Relaxed structures: I-42d CuBS2(103) on Cmc21 Al4CO4(110)

2 cells of CuBS2(103) on 2 of Al4CO4(110), with [010] along [1-10]; the film is strained by +4.1% and +3.0% in the plane and −2.4% along its normal. The learned potential PET-MAD placed the film on the substrate, for up to three pairs of terminations. DFT then relaxed up to 6 Å on each side of the interface, with the rest of the substrate held and the rest of the film rigid, and the same atoms of each slab alone.

The interface (64 Al, 28 B, 16 C, 28 Cu, 64 O and 56 S atoms), relaxed in r2SCAN+rVV10:
256
Lattice="5.126 0 0 0 18.1464 0 0 0 50.4" pbc="T T F"
O 0.474 2.805 6.534
O 0.474 11.878 6.534
Al 4.39 1.925 7.357
Al 4.39 10.998 7.357
Al 1.533 3.632 7.558
Al 1.533 12.705 7.558
O 4.766 0.342 7.821
O 4.766 9.415 7.821
C 3.118 2.967 8.346
C 3.118 12.04 8.346
O 0.58 4.894 8.389
O 0.58 13.967 8.389
O 3.067 6.008 8.488
O 3.067 15.081 8.488
Al 1.474 6.336 8.935
Al 1.474 15.409 8.935
Al 3.996 4.625 8.962
Al 3.996 13.698 8.962
Al 4.904 9.049 9.497
Al 4.904 18.122 9.497
Al 2.468 1.869 9.786
Al 2.468 10.943 9.786
O 3.256 0.305 10.172
O 0.736 1.397 10.194
C 0.732 7.489 10.202
O 3.256 9.379 10.172
O 0.736 10.47 10.194
C 0.732 16.562 10.202
O 4.222 4.814 10.755
O 4.222 13.887 10.755
Al 2.175 8.342 11.171
Al 2.175 17.416 11.171
Al 4.776 6.43 11.345
Al 4.776 15.503 11.345
O 2.462 2.725 11.362
O 2.462 11.798 11.362
Al 0.98 1.893 11.944
O 3.298 7.243 11.937
Al 0.98 10.967 11.944
O 3.298 16.316 11.937
Al 3.605 3.798 12.128
Al 3.605 12.871 12.128
O 1.604 0.299 12.554
O 1.604 9.372 12.554
C 5.036 2.943 13.106
O 5.043 5.942 13.11
C 5.036 12.017 13.106
O 5.043 15.015 13.11
O 2.533 4.835 13.181
O 2.533 13.909 13.181
Al 3.314 6.432 13.526
Al 3.314 15.505 13.526
Al 0.853 4.527 13.742
Al 0.853 13.601 13.742
Al 1.713 9.064 14.322
Al 1.713 18.137 14.322
Al 4.379 1.895 14.538
Al 4.379 10.968 14.538
O 0.034 0.299 14.883
O 0.034 9.372 14.883
O 2.65 1.405 14.954
C 2.657 7.48 14.958
O 2.65 10.479 14.954
C 2.657 16.553 14.958
O 0.963 4.835 15.509
O 0.963 13.909 15.509
Al 4.091 8.337 15.925
Al 4.091 17.41 15.925
O 4.395 2.708 16.13
Al 1.576 6.432 16.104
O 4.395 11.781 16.13
Al 1.576 15.505 16.104
Al 2.912 1.895 16.712
O 0.093 7.245 16.686
Al 2.912 10.968 16.712
O 0.093 16.318 16.686
Al 0.397 3.8 16.891
Al 0.397 12.874 16.891
O 3.525 0.299 17.307
O 3.525 9.372 17.307
C 1.831 2.943 17.858
O 4.454 4.835 17.933
O 1.838 5.942 17.863
C 1.831 12.017 17.858
O 4.454 13.909 17.933
O 1.838 15.015 17.863
Al 0.11 6.432 18.279
Al 0.11 15.505 18.279
Al 2.775 4.527 18.494
Al 2.775 13.601 18.494
Al 3.635 9.064 19.074
Al 3.635 18.137 19.074
Al 1.174 1.895 19.29
Al 1.174 10.968 19.29
O 1.955 0.299 19.635
O 1.955 9.372 19.635
O 4.572 1.405 19.706
C 4.578 7.48 19.71
O 4.572 10.479 19.706
C 4.578 16.553 19.71
O 2.89 4.793 20.273
O 2.894 13.924 20.265
Al 0.862 8.337 20.643
Al 0.917 17.389 20.69
Al 3.469 6.423 20.841
O 1.219 2.669 20.902
O 1.186 11.806 20.886
Al 3.544 15.498 20.869
O 1.981 7.25 21.407
Al 4.875 1.856 21.503
Al 4.819 11.002 21.458
O 2.065 16.318 21.483
Al 2.317 12.905 21.637
Al 2.33 3.765 21.694
O 0.16 9.35 21.938
O 0.409 0.26 22.12
O 3.662 5.919 22.579
C 3.755 12.086 22.628
O 3.878 15.028 22.63
C 3.786 2.88 22.685
O 1.198 4.806 22.664
O 1.318 13.944 22.733
Al 1.913 6.413 22.983
Al 2.18 15.501 23.065
Al 4.642 4.536 23.274
Al 4.777 13.592 23.326
Al 0.279 9.175 23.691
Al 2.855 10.964 23.843
Al 0.769 18.127 23.88
O 1.21 10.606 24.051
Al 3.371 1.799 24.188
O 3.69 9.441 24.207
C 1.078 7.53 24.334
O 1.726 1.335 24.491
O 4.223 0.204 24.553
C 1.712 16.525 24.603
O 4.561 4.949 24.932
Al 2.573 8.36 25.084
O 4.977 13.863 25.1
Al 4.957 6.528 25.439
Al 3.225 17.287 25.57
Al 0.756 15.271 25.662
O 3.627 7.491 26.116
Cu 3.755 12.782 26.267
Cu 1.325 1.317 26.496
O 4.49 16.159 26.519
S 4.549 2.421 26.615
S 2.649 10.931 26.792
Cu 3.993 9.197 27.071
S 2.437 14.51 27.306
Cu 1.077 3.704 27.384
S 0.511 5.85 27.516
B 3.889 15.575 27.623
S 2.733 0.125 27.732
S 0.736 8.925 28.099
B 3.845 1.677 28.199
B 1.375 7.207 28.279
B 1.697 10.678 28.433
S 0.247 11.978 28.729
S 2.672 3.121 28.827
Cu 4.034 4.945 29.033
Cu 1.384 13.841 29.16
S 4.943 15.657 29.216
Cu 1.334 17.482 29.442
S 2.675 6.762 29.476
Cu 4.172 8.533 29.644
S 0.072 1.313 29.706
S 2.843 10.361 29.937
B 1.406 2.735 30.238
B 4.141 11.767 30.245
S 0.502 4.467 30.607
S 3.113 13.451 30.596
B 4.023 15.153 30.865
B 1.535 6.129 30.951
S 2.72 16.627 31.226
S 0.262 7.581 31.36
Cu 4.01 0.397 31.455
Cu 1.442 9.533 31.582
S 2.466 2.163 31.792
S 5.109 11.258 31.845
Cu 4.007 3.901 32.108
Cu 1.444 12.974 32.108
S 2.776 5.843 32.343
S 0.213 14.916 32.343
B 4.058 7.297 32.763
B 1.495 16.37 32.763
S 3.087 9.009 33.08
S 0.524 18.082 33.08
B 1.499 1.649 33.398
B 4.062 10.722 33.398
S 0.213 3.1 33.817
S 2.777 12.174 33.817
Cu 1.446 5.041 34.053
Cu 4.009 14.114 34.053
S 5.078 6.793 34.335
S 2.515 15.866 34.335
Cu 1.444 8.542 34.617
Cu 4.007 17.615 34.617
S 2.776 1.411 34.852
S 0.213 10.484 34.852
B 4.058 2.864 35.272
B 1.495 11.938 35.272
S 3.087 4.576 35.589
S 0.524 13.649 35.589
B 4.062 6.29 35.907
B 1.499 15.363 35.907
S 2.777 7.741 36.326
S 0.213 16.815 36.326
Cu 1.446 0.609 36.562
Cu 4.009 9.682 36.562
S 5.078 2.36 36.845
S 2.515 11.433 36.845
Cu 1.444 4.11 37.126
Cu 4.007 13.183 37.126
S 0.213 6.051 37.361
S 2.776 15.125 37.361
B 1.495 7.505 37.781
B 4.058 16.578 37.781
S 3.087 0.144 38.098
S 0.524 9.217 38.098
B 4.062 1.858 38.416
B 1.499 10.931 38.416
S 2.787 3.308 38.827
S 0.224 12.381 38.827
Cu 4.037 5.229 39.063
Cu 1.474 14.302 39.063
S 2.516 6.953 39.339
S 5.079 16.026 39.339
Cu 4.018 8.678 39.72
Cu 1.455 17.751 39.72
S 0.223 1.597 39.852
S 2.786 10.67 39.852
B 1.521 3.042 40.266
B 4.084 12.115 40.266
S 0.521 4.733 40.621
S 3.084 13.806 40.621
B 1.529 6.366 40.908
B 4.092 15.439 40.908
S 0.331 7.942 41.389
S 2.894 17.015 41.389
Cu 4.042 0.861 41.585
Cu 1.479 9.934 41.585
S 2.44 2.491 41.856
S 5.003 11.564 41.856
B 3.832 7.817 42.196
B 1.269 16.89 42.196
Cu 4.13 4.299 42.319
S 2.828 6.237 42.343
Cu 1.567 13.372 42.319
S 0.265 15.31 42.343
B 1.015 1.959 42.987
B 3.578 11.032 42.987
S 0.523 0.14 43.183
S 3.086 9.214 43.183
S 0.065 3.072 43.925
S 2.628 12.145 43.925

The strained slab of I-42d CuBS2(103) alone (28 B, 28 Cu and 56 S atoms), relaxed in r2SCAN+rVV10:
112
Lattice="5.126 0 0 0 18.1464 0 0 0 30.24" pbc="T T F"
S 4.861 2.004 6.509
S 2.298 11.077 6.509
Cu 1.355 0.624 6.855
S 0.224 5.87 6.933
Cu 3.917 9.697 6.855
S 2.786 14.943 6.933
Cu 0.936 3.771 7.24
Cu 3.499 12.844 7.239
S 0.513 8.873 7.817
S 3.076 17.946 7.817
B 1.088 7.085 7.899
B 3.651 16.158 7.898
B 4.107 1.579 8.166
B 1.544 10.652 8.165
S 2.736 3.003 8.564
S 0.172 12.076 8.564
Cu 4.052 4.913 8.665
Cu 1.489 13.986 8.665
S 2.478 6.688 9.101
S 5.042 15.761 9.1
Cu 3.969 8.442 9.363
Cu 1.406 17.515 9.363
S 0.176 1.298 9.677
S 2.739 10.371 9.677
B 1.487 2.74 10.044
B 4.05 11.814 10.045
S 0.497 4.444 10.354
S 3.06 13.518 10.354
B 1.495 6.12 10.704
B 4.059 15.194 10.703
S 0.195 7.578 11.103
S 2.758 16.651 11.103
Cu 3.973 0.437 11.363
Cu 1.41 9.51 11.363
S 2.498 2.2 11.62
S 5.061 11.274 11.62
Cu 3.997 3.916 11.903
Cu 1.434 12.989 11.903
S 2.767 5.857 12.138
S 0.204 14.931 12.138
B 4.049 7.311 12.559
B 1.486 16.384 12.559
S 3.078 9.023 12.876
S 0.515 18.096 12.876
B 1.489 1.663 13.193
B 4.052 10.737 13.193
S 0.204 3.115 13.613
S 2.767 12.188 13.613
Cu 1.437 5.055 13.849
Cu 4 14.129 13.849
S 5.068 6.807 14.131
S 2.505 15.88 14.131
Cu 1.434 8.556 14.413
Cu 3.997 17.63 14.413
S 2.767 1.425 14.648
S 0.204 10.498 14.648
B 4.049 2.879 15.068
B 1.486 11.952 15.068
S 3.078 4.591 15.385
S 0.515 13.664 15.385
B 4.052 6.304 15.703
B 1.489 15.378 15.703
S 2.767 7.756 16.122
S 0.204 16.829 16.122
Cu 1.437 0.623 16.358
Cu 4 9.696 16.358
S 5.068 2.375 16.64
S 2.505 11.448 16.64
Cu 1.434 4.124 16.922
Cu 3.997 13.197 16.922
S 0.204 6.066 17.157
S 2.767 15.139 17.157
B 1.486 7.52 17.577
B 4.049 16.593 17.577
S 3.078 0.159 17.894
S 0.515 9.232 17.894
B 4.052 1.872 18.212
B 1.489 10.945 18.212
S 2.778 3.322 18.623
S 0.215 12.395 18.623
Cu 4.028 5.243 18.859
Cu 1.465 14.317 18.859
S 2.506 6.967 19.135
S 5.069 16.04 19.135
Cu 4.008 8.692 19.516
Cu 1.445 17.765 19.516
S 0.214 1.612 19.648
S 2.777 10.685 19.648
B 1.511 3.056 20.062
B 4.074 12.13 20.062
S 0.511 4.747 20.417
S 3.074 13.82 20.417
B 1.52 6.38 20.704
B 4.083 15.454 20.704
S 0.322 7.956 21.184
S 2.885 17.029 21.184
Cu 4.032 0.875 21.381
Cu 1.47 9.949 21.381
S 2.431 2.506 21.652
S 4.994 11.579 21.652
B 3.822 7.831 21.992
B 1.259 16.904 21.992
Cu 4.121 4.313 22.115
S 2.819 6.251 22.139
Cu 1.558 13.386 22.115
S 0.256 15.325 22.139
B 1.005 1.973 22.783
B 3.568 11.046 22.783
S 0.513 0.155 22.979
S 3.076 9.228 22.979
S 0.055 3.086 23.721
S 2.618 12.159 23.721

The interface (64 Al, 28 B, 16 C, 28 Cu, 64 O and 56 S atoms), relaxed in r2SCAN+rVV10:
256
Lattice="5.126 0 0 0 18.1464 0 0 0 50.4" pbc="T T F"
O 0.474 2.805 6.735
O 0.474 11.878 6.735
Al 4.39 1.925 7.558
Al 4.39 10.998 7.558
Al 1.533 3.632 7.759
Al 1.533 12.705 7.759
O 4.766 0.342 8.022
O 4.766 9.415 8.022
C 3.118 2.967 8.546
C 3.118 12.04 8.546
O 0.58 4.894 8.59
O 0.58 13.967 8.59
O 3.067 6.008 8.689
O 3.067 15.081 8.689
Al 1.474 6.336 9.136
Al 1.474 15.409 9.136
Al 3.996 4.625 9.163
Al 3.996 13.698 9.163
Al 4.904 9.049 9.698
Al 4.904 18.122 9.698
Al 2.468 1.869 9.987
Al 2.468 10.943 9.987
O 3.256 0.305 10.373
O 0.736 1.397 10.395
C 0.732 7.489 10.402
O 3.256 9.379 10.373
O 0.736 10.47 10.395
C 0.732 16.562 10.402
O 4.222 4.814 10.956
O 4.222 13.887 10.956
Al 2.175 8.342 11.372
Al 2.175 17.416 11.372
Al 4.776 6.43 11.545
Al 4.776 15.503 11.545
O 2.462 2.725 11.562
O 2.462 11.798 11.562
Al 0.98 1.893 12.145
O 3.298 7.243 12.138
Al 0.98 10.967 12.145
O 3.298 16.316 12.138
Al 3.605 3.798 12.329
Al 3.605 12.871 12.329
O 1.604 0.299 12.755
O 1.604 9.372 12.755
C 5.036 2.943 13.307
O 5.043 5.942 13.311
C 5.036 12.017 13.307
O 5.043 15.015 13.311
O 2.533 4.835 13.381
O 2.533 13.909 13.381
Al 3.314 6.432 13.727
Al 3.314 15.505 13.727
Al 0.853 4.527 13.943
Al 0.853 13.601 13.943
Al 1.713 9.064 14.523
Al 1.713 18.137 14.523
Al 4.379 1.895 14.738
Al 4.379 10.968 14.738
O 0.034 0.299 15.084
O 0.034 9.372 15.084
O 2.65 1.405 15.155
C 2.657 7.48 15.159
O 2.65 10.479 15.155
C 2.657 16.553 15.159
O 0.963 4.835 15.71
O 0.963 13.909 15.71
Al 4.091 8.337 16.126
Al 4.091 17.41 16.126
O 4.395 2.708 16.331
Al 1.576 6.432 16.305
O 4.395 11.781 16.331
Al 1.576 15.505 16.305
Al 2.912 1.895 16.913
O 0.093 7.245 16.887
Al 2.912 10.968 16.913
O 0.093 16.318 16.887
Al 0.397 3.8 17.092
Al 0.397 12.874 17.092
O 3.525 0.299 17.508
O 3.525 9.372 17.508
C 1.831 2.943 18.059
O 4.454 4.835 18.134
O 1.838 5.942 18.063
C 1.831 12.017 18.059
O 4.454 13.909 18.134
O 1.838 15.015 18.063
Al 0.11 6.432 18.479
Al 0.11 15.505 18.479
Al 2.775 4.527 18.695
Al 2.775 13.601 18.695
Al 3.635 9.064 19.275
Al 3.635 18.137 19.275
Al 1.174 1.895 19.491
Al 1.174 10.968 19.491
O 1.955 0.299 19.836
O 1.955 9.372 19.836
O 4.572 1.405 19.907
C 4.578 7.48 19.911
O 4.572 10.479 19.907
C 4.578 16.553 19.911
O 2.937 4.764 20.471
O 2.887 13.86 20.455
Al 0.939 8.295 20.893
Al 0.874 17.404 20.858
Al 3.55 6.374 21.038
Al 3.465 15.492 20.986
O 1.222 2.67 21.118
O 1.218 11.76 21.081
O 2.058 7.171 21.634
O 1.986 16.294 21.599
Al 4.841 1.889 21.698
Al 4.895 10.915 21.688
Al 2.381 3.745 21.887
Al 2.357 12.815 21.863
O 0.251 0.257 22.232
O 0.533 9.382 22.313
O 3.752 15.006 22.682
O 3.892 5.9 22.76
C 3.812 11.966 22.844
C 3.81 2.924 22.945
O 1.35 4.799 22.914
O 1.268 13.843 22.881
Al 2.2 6.356 23.234
Al 2.042 15.436 23.169
Al 4.669 13.625 23.371
Al 4.802 4.533 23.552
Al 0.369 18.031 23.963
Al 0.934 9.101 24.068
Al 3.12 1.904 24.409
Al 3.593 11.008 24.46
O 1.589 1.006 24.638
C 1.271 16.412 24.59
O 3.954 0.284 24.7
C 1.778 7.454 24.697
O 4.463 9.451 24.721
O 2.142 10.137 24.93
O 4.392 14.027 25.025
O 4.949 5.009 25.229
Al 2.476 17.683 25.358
Al 3.12 8.561 25.524
Al 0.31 15.187 25.641
Al 0.522 6.484 25.688
S 2.745 2.7 26.619
O 4.46 7.554 26.564
S 0.052 11.478 26.68
O 2.679 17.352 27.042
B 3.688 3.921 27.535
S 2.903 5.578 27.579
B 0.899 12.749 27.583
S 0.632 14.563 27.747
B 3.97 7.239 27.866
B 1.999 17.104 28.137
S 2.722 8.712 28.185
S 0.308 17.898 28.267
Cu 1.553 1.707 28.358
Cu 4.015 10.577 28.419
S 5.06 3.417 28.747
S 2.41 12.326 28.746
Cu 3.885 14.113 29.052
Cu 1.39 5.082 29.155
S 0.182 7.026 29.291
S 2.934 16.215 29.486
B 1.443 8.487 29.68
B 4.259 17.608 29.812
S 3.181 1.163 30.03
S 0.488 10.16 30.042
B 4.12 2.838 30.376
B 1.513 11.836 30.381
S 2.824 4.276 30.81
S 0.221 13.307 30.779
Cu 4.05 6.199 31.036
Cu 1.473 15.227 31.059
S 2.524 7.944 31.256
S 0.094 17.061 31.369
Cu 1.579 0.692 31.592
Cu 4.02 9.648 31.594
S 0.276 2.565 31.814
S 2.807 11.602 31.822
B 4.103 13.056 32.244
B 1.555 4 32.251
S 0.582 5.69 32.56
S 3.145 14.764 32.56
B 1.557 7.404 32.877
B 4.12 16.477 32.877
S 0.272 8.855 33.297
S 2.835 17.929 33.297
Cu 4.067 1.722 33.533
Cu 1.504 10.796 33.533
S 2.573 3.474 33.815
S 0.01 12.547 33.815
Cu 4.065 5.224 34.096
Cu 1.502 14.297 34.096
S 2.834 7.165 34.332
S 0.271 16.239 34.332
B 4.116 8.619 34.752
B 1.553 17.692 34.752
S 0.582 1.258 35.069
S 3.145 10.331 35.069
B 1.557 2.972 35.387
B 4.12 12.045 35.387
S 0.272 4.423 35.806
S 2.835 13.496 35.806
Cu 1.504 6.363 36.042
Cu 4.067 15.437 36.042
S 0.01 8.115 36.325
S 2.573 17.188 36.325
Cu 4.065 0.791 36.606
Cu 1.502 9.865 36.606
S 2.834 2.733 36.841
S 0.271 11.806 36.841
B 4.116 4.187 37.261
B 1.553 13.26 37.261
S 3.145 5.899 37.578
S 0.582 14.972 37.578
B 4.12 7.612 37.896
B 1.557 16.686 37.896
S 2.835 9.064 38.315
S 0.272 18.137 38.315
Cu 1.504 1.931 38.551
Cu 4.067 11.004 38.551
S 0.01 3.683 38.834
S 2.573 12.756 38.834
Cu 1.497 5.431 39.091
Cu 4.06 14.504 39.091
S 0.263 7.351 39.347
S 2.826 16.424 39.347
B 1.561 8.806 39.753
B 4.124 17.879 39.753
S 3.138 1.421 40.094
S 0.575 10.494 40.094
B 4.131 3.124 40.402
B 1.568 12.197 40.402
S 2.815 4.565 40.781
S 0.252 13.638 40.781
Cu 4.048 6.52 41.08
Cu 1.485 15.593 41.08
S 2.545 8.25 41.35
S 5.108 17.323 41.35
Cu 1.566 0.949 41.771
Cu 4.129 10.023 41.771
S 0.255 2.863 41.879
S 2.818 11.936 41.879
B 1.615 4.276 42.288
B 4.178 13.349 42.288
S 0.58 6.064 42.631
B 1.155 7.85 42.561
S 3.143 15.137 42.631
B 3.718 16.923 42.561
Cu 3.595 2.093 43.191
Cu 1.032 11.166 43.191
S 2.87 0.006 43.514
S 0.307 9.079 43.514
Cu 3.988 5.244 43.611
Cu 1.425 14.317 43.611
S 2.389 3.855 43.937
S 4.952 12.928 43.937

The strained slab of I-42d CuBS2(103) alone (28 B, 28 Cu and 56 S atoms), relaxed in r2SCAN+rVV10:
112
Lattice="5.126 0 0 0 18.1464 0 0 0 30.24" pbc="T T F"
S 2.899 2.645 6.502
S 0.341 11.714 6.503
S 3.364 5.578 7.263
S 0.803 14.649 7.264
B 3.857 3.746 7.449
B 1.298 12.817 7.448
Cu 1.84 1.426 8.113
S 3.108 8.566 8.095
Cu 4.398 10.504 8.116
S 0.545 17.637 8.095
B 4.103 6.976 8.238
B 1.541 16.048 8.238
S 0.175 3.237 8.578
S 2.741 12.31 8.579
Cu 1.759 4.904 8.842
Cu 4.323 13.978 8.843
S 0.606 6.877 9.058
S 3.17 15.949 9.058
B 1.813 8.447 9.537
B 4.377 17.52 9.538
S 3.366 1.004 9.821
S 0.803 10.078 9.821
B 4.378 2.687 10.168
B 1.815 11.76 10.169
S 3.073 4.142 10.584
S 0.512 13.215 10.585
Cu 4.334 6.126 10.705
Cu 1.772 15.199 10.704
S 2.801 7.847 11.104
S 0.238 16.92 11.104
Cu 1.753 0.512 11.377
Cu 4.316 9.585 11.377
S 0.51 2.426 11.619
S 3.073 11.499 11.62
B 1.784 3.881 12.022
B 4.347 12.954 12.022
S 0.804 5.58 12.343
S 3.367 14.653 12.343
B 1.778 7.294 12.661
B 4.341 16.367 12.661
S 0.493 8.745 13.08
S 3.056 17.819 13.08
Cu 4.289 1.612 13.316
Cu 1.726 10.686 13.316
S 2.794 3.364 13.599
S 0.231 12.437 13.599
Cu 4.287 5.114 13.88
Cu 1.724 14.187 13.88
S 3.056 7.055 14.115
S 0.493 16.129 14.115
B 4.338 8.509 14.535
B 1.775 17.582 14.535
S 0.804 1.148 14.852
S 3.367 10.221 14.852
B 1.778 2.862 15.17
B 4.341 11.935 15.17
S 0.493 4.313 15.589
S 3.056 13.386 15.589
Cu 1.726 6.253 15.826
Cu 4.289 15.326 15.826
S 0.231 8.005 16.108
S 2.794 17.078 16.108
Cu 4.287 0.681 16.389
Cu 1.724 9.755 16.389
S 3.056 2.623 16.624
S 0.493 11.696 16.624
B 4.338 4.077 17.044
B 1.775 13.15 17.044
S 3.367 5.789 17.362
S 0.804 14.862 17.362
B 4.341 7.502 17.679
B 1.778 16.576 17.679
S 3.056 8.954 18.099
S 0.493 18.027 18.099
Cu 1.726 1.821 18.335
Cu 4.289 10.894 18.335
S 0.231 3.573 18.617
S 2.794 12.646 18.617
Cu 1.719 5.321 18.875
Cu 4.282 14.394 18.875
S 0.485 7.241 19.13
S 3.048 16.314 19.13
B 1.782 8.696 19.536
B 4.345 17.769 19.536
S 3.359 1.311 19.877
S 0.796 10.384 19.877
B 4.353 3.014 20.185
B 1.79 12.087 20.185
S 3.037 4.455 20.564
S 0.474 13.528 20.564
Cu 4.269 6.41 20.864
Cu 1.706 15.483 20.864
S 2.766 8.14 21.133
S 0.203 17.213 21.133
Cu 1.787 0.839 21.554
Cu 4.35 9.912 21.554
S 0.477 2.753 21.662
S 3.04 11.826 21.662
B 1.837 4.166 22.072
B 4.4 13.239 22.072
B 1.376 7.74 22.344
B 3.939 16.813 22.344
S 0.801 5.954 22.414
S 3.364 15.027 22.414
Cu 3.816 1.983 22.974
Cu 1.253 11.056 22.974
S 0.529 8.969 23.297
S 3.092 18.042 23.297
Cu 4.209 5.133 23.394
Cu 1.646 14.207 23.394
S 2.61 3.745 23.72
S 0.047 12.818 23.72
